Relaxed structures from a DFT study of the aqueous equilibrium [Bi(H2O)8]³⁺ + C2H8N2 ⇌ [Bi(C2H8N2)(H2O)5]³⁺ + 3 H2O; ligand, in any protonation state: ethylenediamine

They can include metastable forms and fragments. Learned potentials proposed many of the starting structures.

A dissolved species (1 Bi, 2 C, 18 H, 2 N and 5 O atoms, charge +3, singlet), relaxed in B3LYP-D4 in a continuum of water:
28
pbc="F F F"
Bi 0.084 0.853 0.336
N -1.688 -0.697 -0.211
C -1.192 -2.086 -0.33
C 0.131 -2.088 -1.079
N 1.088 -1.198 -0.383
H -2.111 -0.389 -1.093
H -2.419 -0.628 0.503
H -1.924 -2.715 -0.856
H -1.058 -2.485 0.685
H -0.002 -1.709 -2.101
H 0.534 -3.11 -1.136
H 1.892 -0.976 -0.979
H 1.462 -1.65 0.459
O -2.186 2.157 0.634
O 2.184 0.668 1.887
O 2.189 1.856 -0.966
O -0.586 -0.209 2.482
O -0.276 1.165 -2.091
H 2.557 2.624 -0.499
H -2.029 3.051 0.982
H 0.46 1.725 -2.4
H -1.507 -0.012 2.726
H 2.267 -0.15 2.405
H 3.002 0.722 1.366
H -2.666 2.295 -0.2
H 2.934 1.238 -1.058
H -1.092 1.646 -2.312
H -0.048 0.102 3.23

A dissolved species (1 Bi, 2 C, 18 H, 2 N and 5 O atoms, charge +3, singlet), relaxed in B3LYP-D4 in a continuum of water:
28
pbc="F F F"
Bi -1.285 0.247 0.583
N -0.437 -0.149 -1.723
C 0.595 -1.13 -2.135
C 2.019 -0.717 -1.804
N 2.339 -0.755 -0.348
H -1.31 -0.385 -2.208
H -0.183 0.782 -2.071
H 0.554 -1.249 -3.229
H 0.359 -2.106 -1.693
H 2.707 -1.407 -2.309
H 2.23 0.302 -2.157
H 3.339 -0.585 -0.192
H 2.105 -1.667 0.066
O -1.89 2.316 -0.723
O -0.864 -0.475 3.042
O -0.196 -2.009 0.796
O -1.938 2.183 2.158
O 0.659 1.081 0.787
H -1.122 2.846 -0.999
H -2.396 2.151 -1.537
H -0.334 0.181 3.524
H -1.692 -0.549 3.546
H -0.667 -2.728 0.34
H -0.249 -2.217 1.746
H -2.423 1.878 2.943
H -2.532 2.81 1.713
H 1.793 -0.024 0.185
H 0.82 1.376 1.699

A dissolved species (1 Bi, 2 C, 20 H, 2 N and 6 O atoms, charge +3, singlet), relaxed in B3LYP-D4 in a continuum of water:
31
pbc="F F F"
Bi 0.666 -0.815 0.743
N -1.334 0.569 0.48
C -1.96 0.874 -0.831
C -0.976 1.189 -1.945
N -0.063 2.318 -1.607
H -1.083 1.44 0.96
H -2.034 0.121 1.079
H -2.665 1.712 -0.702
H -2.539 -0.004 -1.145
H -0.337 0.325 -2.172
H -1.537 1.456 -2.85
H -0.576 3.154 -1.299
H 0.497 2.591 -2.424
O 1.452 1.184 0.31
O 1.922 -1.239 -1.443
O 3.063 -1.248 1.677
O -0.976 -2.224 -0.841
O 0.615 0.154 3.014
O -1.134 -2.191 2.252
H 1.49 -1.93 -1.973
H 3.414 -0.486 2.168
H 0.761 1.116 2.999
H -0.68 -3.148 -0.869
H -1.734 -1.651 2.791
H 0.614 2.012 -0.84
H 3.704 -1.402 0.963
H -1.718 -2.671 1.642
H -0.962 -1.933 -1.767
H 2.406 1.152 0.132
H 1.914 -0.446 -2.007
H -0.212 0.018 3.506

A dissolved species (1 Bi, 2 C, 16 H, 2 N and 4 O atoms, charge +3, singlet), relaxed in B3LYP-D4 in a continuum of water:
25
pbc="F F F"
Bi 0.017 -0.963 -0.532
N -1.343 0.622 0.611
C -0.566 1.798 1.072
C 0.769 1.336 1.633
N 1.479 0.535 0.609
H -1.779 0.141 1.405
H -2.104 0.907 -0.014
H -0.414 2.461 0.209
H -1.131 2.347 1.839
H 0.619 0.701 2.517
H 1.377 2.204 1.927
H 1.905 1.141 -0.1
H 2.24 -0.01 1.028
O -2.397 -1.278 -1.472
O 2.288 -0.987 -1.827
O 0.005 -1.944 1.753
O -0.145 0.828 -2.128
H -2.411 -1.951 -2.173
H 2.22 -1.519 -2.638
H -0.863 -2.303 2.007
H -0.959 0.773 -2.66
H 0.626 -2.69 1.826
H -3.035 -1.593 -0.809
H 0.593 0.84 -2.763
H 3.008 -1.397 -1.319

A dissolved species (1 Bi, 2 C, 20 H, 2 N and 6 O atoms, charge +3, singlet), relaxed in B3LYP-D4 in a continuum of water:
31
pbc="F F F"
Bi 0.093 -1.243 0.075
N -1.192 2.361 0.595
C -0.452 2.855 -0.601
C 0.835 2.101 -0.883
N 0.638 0.705 -1.343
H -1.992 2.969 0.804
H -1.55 1.374 0.441
H -0.207 3.911 -0.428
H -1.141 2.796 -1.456
H 1.488 2.097 0
H 1.358 2.664 -1.672
H 1.515 0.383 -1.765
H -0.054 0.687 -2.101
O -1.801 -0.205 -0.003
O 0.817 0.408 1.829
O -1.508 -3.3 -0.116
O 2.818 -1.185 -0.395
O -0.037 -2.071 -2.312
O -0.893 -2.059 2.402
H -1.092 -4.077 -0.524
H 3.27 -0.568 0.204
H -1.433 -1.38 2.84
H -0.867 -1.842 -2.764
H -2.479 -0.675 0.512
H 0.673 -1.785 -2.912
H 1.77 0.599 1.785
H -1.679 -3.552 0.808
H 3.221 -2.048 -0.209
H -0.588 2.338 1.427
H -0.205 -2.287 3.048
H 0.67 0.029 2.712

A dissolved species (1 Bi, 2 C, 16 H, 2 N and 4 O atoms, charge +3, singlet), relaxed in B3LYP-D4 in a continuum of water:
25
pbc="F F F"
Bi 0.154 0.14 1.657
N -1.235 0.572 -1.898
C 0.133 0.564 -2.5
C 1.195 -0.059 -1.612
N 1.446 0.67 -0.343
H -1.353 1.342 -1.218
H -1.417 -0.289 -1.342
H 0.383 1.602 -2.761
H 0.078 -0.023 -3.426
H 0.936 -1.1 -1.371
H 2.124 -0.077 -2.202
H 2.406 0.476 -0.037
H 1.407 1.685 -0.49
O -0.783 -1.476 3.445
O -1.182 -0.96 0.436
O 1.598 -1.791 1.492
O -1.284 1.956 0.704
H -0.936 2.848 0.88
H -0.612 -1.171 4.352
H 2.543 -1.594 1.625
H -1.08 -1.914 0.595
H -2.181 1.944 1.082
H -1.959 0.674 -2.62
H 1.368 -2.453 2.169
H -1.749 -1.567 3.384

A dissolved species with 12 outer waters (1 Bi, 2 C, 42 H, 2 N and 17 O atoms, charge +3, singlet), relaxed in B3LYP-D4 in a continuum of water:
64
pbc="F F F"
Bi 0.569 -0.475 -0.03
N -1.3 -1.894 -0.611
C -0.886 -3.29 -0.868
C 0.407 -3.308 -1.668
N 1.442 -2.542 -0.943
H -1.761 -1.481 -1.432
H -1.986 -1.86 0.146
H -1.674 -3.833 -1.412
H -0.738 -3.783 0.104
H 0.257 -2.839 -2.65
H 0.735 -4.346 -1.828
H 2.236 -2.32 -1.549
H 1.805 -3.082 -0.147
O -1.474 0.886 0.755
O 2.787 -0.911 1.412
O 2.514 1.393 -0.709
O -0.019 -1.609 2.129
O 0.263 -0.109 -2.402
H 2.259 2.166 -0.146
H -1.07 1.492 1.424
H 0.731 0.691 -2.758
H -0.996 -1.493 2.318
H 2.819 -1.869 1.629
H 3.626 -0.665 0.959
H -1.852 1.458 0.031
H 3.406 1.097 -0.427
H -0.699 -0.017 -2.651
H 0.436 -1.058 2.81
O -0.108 3.788 -1.704
H 0.386 3.746 -0.854
H 0.463 3.294 -2.33
O 1.495 0.206 3.514
H 2.177 -0.07 2.855
H 1.912 0.153 4.387
O 4.906 0.171 0.052
H 5.6 0.612 0.567
H 5.373 -0.301 -0.657
O 1.634 2.091 -3.117
H 2.196 1.905 -2.32
H 2.228 2.142 -3.88
O -0.029 2.276 2.603
H 0.53 1.577 3.027
H -0.417 2.791 3.327
O 1.399 3.481 0.634
H 0.897 3.123 1.409
H 1.908 4.234 0.969
O -4.095 -2.903 1.158
H -3.524 -3.61 0.818
H -4.535 -2.549 0.369
O -2.585 -0.989 2.5
H -2.447 -0.264 1.852
H -3.171 -1.639 2.05
O -4.532 4.004 -0.904
H -5.052 3.755 -0.123
H -5.17 3.996 -1.635
O -2.37 0.062 -2.731
H -2.49 0.94 -2.283
H -2.745 0.156 -3.619
O 2.012 -3.521 1.858
H 1.165 -3.101 2.115
H 2.227 -4.149 2.564
O -2.364 2.341 -1.298
H -3.135 2.942 -1.17
H -1.574 2.914 -1.489

A dissolved species with 12 outer waters (1 Bi, 2 C, 42 H, 2 N and 17 O atoms, charge +3, singlet), relaxed in B3LYP-D4 in a continuum of water:
64
pbc="F F F"
Bi -0.746 -0.327 0.359
N 0.301 -0.592 -1.862
C 1.239 -1.664 -2.267
C 2.662 -1.46 -1.776
N 2.809 -1.552 -0.3
H -0.519 -0.651 -2.471
H 0.724 0.32 -2.076
H 1.289 -1.692 -3.367
H 0.847 -2.632 -1.933
H 3.301 -2.232 -2.226
H 3.047 -0.476 -2.081
H 3.815 -1.54 -0.027
H 2.377 -2.411 0.062
O -1.311 1.767 -0.999
O -0.456 -0.789 2.985
O 0.128 -2.599 0.468
O -1.925 1.634 1.884
O 1.257 0.478 0.688
H -0.554 2.371 -0.774
H -1.329 1.737 -1.988
H 0.185 -0.1 3.284
H -1.305 -0.568 3.431
H -0.474 -3.19 -0.064
H 0.165 -2.972 1.39
H -2.335 1.199 2.664
H -2.668 2.013 1.357
H 2.317 -0.748 0.174
H 1.411 0.674 1.638
O 0.984 2.993 -0.23
H 1.214 2.081 0.096
H 0.73 3.462 0.591
O -2.768 -1.401 -1.202
H -3.65 -1.202 -0.855
H -2.751 -1.06 -2.136
O -1.62 -3.886 -1.102
H -2.177 -3.074 -1.172
H -2.184 -4.553 -0.683
O -2.531 -0.512 -3.737
H -1.995 0.309 -3.838
H -2.159 -1.148 -4.366
O -2.845 0.121 4.029
H -3.66 -0.396 3.929
H -2.872 0.474 4.932
O 0.042 3.435 2.418
H -0.261 4.179 2.96
H -0.756 2.868 2.262
O -1.099 1.832 -3.723
H -1.46 2.628 -4.141
H -0.13 1.995 -3.604
O 5.594 -1.501 0.322
H 5.854 -2.082 1.055
H 5.903 -0.621 0.591
O 1.339 1.228 3.389
H 2.086 1.346 3.994
H 0.971 2.126 3.202
O -3.715 2.568 0.027
H -2.903 2.4 -0.506
H -3.848 3.528 -0.001
O 1.466 2.139 -2.887
H 1.417 2.658 -2.059
H 2.222 2.493 -3.378
O 0.198 -3.401 3.038
H 1.091 -3.577 3.373
H 0.022 -2.448 3.236

A dissolved species with 12 outer waters (1 Bi, 2 C, 44 H, 2 N and 18 O atoms, charge +3, singlet), relaxed in B3LYP-D4 in a continuum of water:
67
pbc="F F F"
Bi -0.455 0.229 0.326
N -1.26 -1.208 2.107
C -2.671 -1.6 1.912
C -3.477 -0.403 1.432
N -2.874 0.132 0.193
H -1.14 -0.708 2.994
H -0.661 -2.043 2.143
H -3.099 -1.989 2.848
H -2.703 -2.403 1.162
H -4.523 -0.696 1.258
H -3.466 0.394 2.189
H -3.114 -0.461 -0.61
H -3.226 1.073 -0.005
O -1.015 2.682 -0.923
O -0.491 -2.078 -0.58
O -1.142 1.97 2.05
O 2.139 -0.349 -0.534
O -1.073 0.32 -2.261
O 1.368 0.465 2.262
H -1.137 2.21 -1.767
H -0.161 3.177 -0.986
H -0.205 -2.754 0.094
H 0.155 -2.142 -1.33
H -1.918 2.491 1.717
H -0.377 2.593 2.033
H 2.671 -0.72 0.207
H 2.048 -1.067 -1.197
H -1.657 -0.438 -2.479
H -0.291 0.274 -2.87
H 2.094 -0.203 2.23
H 0.955 0.431 3.154
O 1.432 3.839 -0.783
H 1.512 3.681 0.191
H 1.594 4.785 -0.919
O 3.364 -1.299 1.743
H 3.261 -2.275 1.849
H 4.283 -1.095 1.972
O 1.371 -2.069 -2.546
H 1.327 -1.312 -3.184
H 1.81 -2.805 -2.996
O -2.774 -1.877 -2.123
H -2.052 -2.25 -1.572
H -2.994 -2.559 -2.776
O 0.194 -3.705 1.423
H 1.153 -3.866 1.59
H -0.233 -4.573 1.462
O 1.353 3.15 1.847
H 1.608 2.21 2.009
H 1.779 3.67 2.545
O 2.741 1.782 -2.159
H 2.636 1.062 -1.494
H 2.313 2.56 -1.739
O -0.397 0.669 4.382
H -0.833 1.317 3.789
H -0.301 1.109 5.239
O 1.139 0.294 -3.809
H 1.092 0.573 -4.753
H 1.738 0.925 -3.337
O -3.098 3.246 0.694
H -2.419 3.25 -0.023
H -3.331 4.174 0.849
O 2.891 -3.997 1.924
H 3.38 -4.523 1.27
H 3.09 -4.412 2.779
O 1.002 1.058 -6.457
H 0.335 1.747 -6.609
H 0.741 0.334 -7.047
